Relaxed structures from a DFT study of the aqueous cleavage of the Si-O bond of Si(OSiH3)(OH)2-OSiH3 (a cluster model of SiO2) by water (helped by H3PO4); 3 further explicit waters

They can include metastable forms and fragments. Learned potentials proposed many of the starting structures.

The reactants' complex (19 H, 12 O, 1 P and 3 Si atoms, singlet), relaxed in B3LYP-D4 in a continuum of water:
35
pbc="F F F"
O 0.857 0.578 1.297
Si 0.362 -0.987 1.356
O 0.368 -1.653 -0.144
O 1.362 -1.876 2.258
Si 2.778 -2.705 2.432
O -1.129 -0.986 1.973
Si -2.359 -0.198 2.739
O -3.839 2.451 -2.577
O -1.106 2.486 -2.823
P -0.344 1.562 -1.949
O 1.091 1.303 -2.518
O -0.225 2.186 -0.505
O -0.972 0.125 -1.783
O 3.395 0.869 0.636
O -3.47 0.075 -1.351
O 2.569 -0.619 -1.549
H 1.836 0.733 1.124
H -0.173 -1.176 -0.813
H 2.69 -3.494 3.68
H 2.975 -3.604 1.27
H 3.903 -1.743 2.515
H -3.465 0.005 1.774
H -1.885 1.113 3.241
H -2.825 -1.039 3.864
H -4.242 2.385 -3.457
H -1.988 0.094 -1.562
H 1.93 -1.231 -1.121
H 1.653 0.551 -2.135
H 0.178 1.598 0.203
H 4 0.393 1.227
H 3.335 0.316 -0.175
H -3.701 0.154 -0.412
H -3.746 0.935 -1.771
H 3.056 -1.142 -2.204
H -2.868 2.539 -2.741

The products' complex (19 H, 12 O, 1 P and 3 Si atoms, singlet), relaxed in B3LYP-D4 in a continuum of water:
35
pbc="F F F"
O -0.022 -0.279 1.596
Si 1.598 -0.363 1.422
O 2.151 -1.277 2.655
O 2.036 -0.963 -0.009
Si 1.736 -1.642 -1.48
O -1.404 -2.443 1.172
Si -0.775 -3.943 0.855
O 2.199 1.165 1.45
O -1.403 1.654 0.511
P -1.611 1.543 -1.047
O -1.933 3.011 -1.488
O -2.686 0.615 -1.476
O -0.236 1.098 -1.667
O -3.497 -1.561 -0.103
O 0.003 4.644 -0.961
O 1.797 2.551 -0.882
H -0.562 -1.12 1.48
H 3.085 -1.535 2.682
H 2.571 -2.861 -1.597
H 2.106 -0.683 -2.543
H 0.306 -2.01 -1.587
H 0.701 -3.814 0.891
H -1.214 -4.415 -0.481
H -1.204 -4.919 1.887
H 2.138 1.686 2.266
H 2.051 2.143 -0.02
H -0.889 0.9 0.94
H -1.209 3.698 -1.268
H -4.204 -1.276 0.496
H -3.218 -0.743 -0.591
H -2.237 -2.127 0.694
H -0.087 5.075 -0.097
H 0.745 4.002 -0.86
H 2.593 2.541 -1.435
H 0.571 1.648 -1.407

An intermediate (19 H, 12 O, 1 P and 3 Si atoms, singlet), relaxed in B3LYP-D4 in a continuum of water:
35
pbc="F F F"
O 0.811 -1.62 -0.824
Si 1.658 -0.812 0.34
O 1.6 0.786 -0.917
O 0.731 0.121 1.389
Si 0.382 -0.264 2.979
O 1.787 -2.132 1.405
Si 1.44 -3.73 1.429
O -1.864 -1.88 -0.2
O -0.792 1.514 -1.783
P -1.86 1.631 -0.738
O -1.214 1.824 0.69
O -2.826 2.837 -0.919
O -2.846 0.425 -0.693
O 3.281 -0.482 0.25
O -1.778 5.139 -1.406
O -0.1 -0.735 -3.192
H 0.614 -1.244 -1.722
H 2.085 1.561 -0.591
H -0.478 -1.466 3.071
H -0.37 0.903 3.495
H 1.617 -0.44 3.772
H 2.171 -4.457 0.359
H 1.861 -4.267 2.746
H -0.015 -3.977 1.259
H -0.894 -1.866 -0.387
H -1.939 -2.097 0.743
H 0.715 1.115 -1.246
H -0.432 1.232 0.885
H -2.39 3.741 -1.107
H 3.81 -1.075 0.805
H -2.436 -0.5 -0.486
H -1.085 5.073 -2.084
H -1.328 5.502 -0.625
H 0.542 -0.469 -3.867
H -0.457 0.108 -2.831

An intermediate (19 H, 12 O, 1 P and 3 Si atoms, singlet), relaxed in B3LYP-D4 in a continuum of water:
35
pbc="F F F"
O -0.872 0.348 1.411
Si 0.55 -0.42 0.862
O 1.154 -0.338 -0.712
O 1.338 -1.405 1.954
Si 2.741 -1.372 2.806
O -0.47 -1.801 0.339
Si -0.252 -3.392 0.709
O 1.463 1.033 1.261
O -1.838 2.521 0.479
P -2.117 2.352 -1.052
O -2.919 3.656 -1.457
O -2.955 1.175 -1.419
O -0.748 2.348 -1.794
O -2.04 -1.217 -1.59
O 0.029 -0.999 -3.061
O 1.262 3.072 -0.442
H -1.642 -0.242 1.404
H 1.784 0.383 -0.856
H 2.712 -0.322 3.854
H 3.903 -1.133 1.914
H 2.893 -2.696 3.456
H -1.242 -4.145 -0.104
H -0.513 -3.685 2.14
H 1.105 -3.875 0.351
H 1.277 1.393 2.14
H 1.387 2.337 0.228
H -1.409 1.695 0.909
H -2.451 4.499 -1.316
H -2.413 -0.27 -1.486
H -1.311 -1.164 -2.314
H -1.491 -1.452 -0.749
H 0.55 -0.802 -2.237
H 0.37 -1.843 -3.395
H 2.077 3.091 -0.968
H 0.088 2.668 -1.262
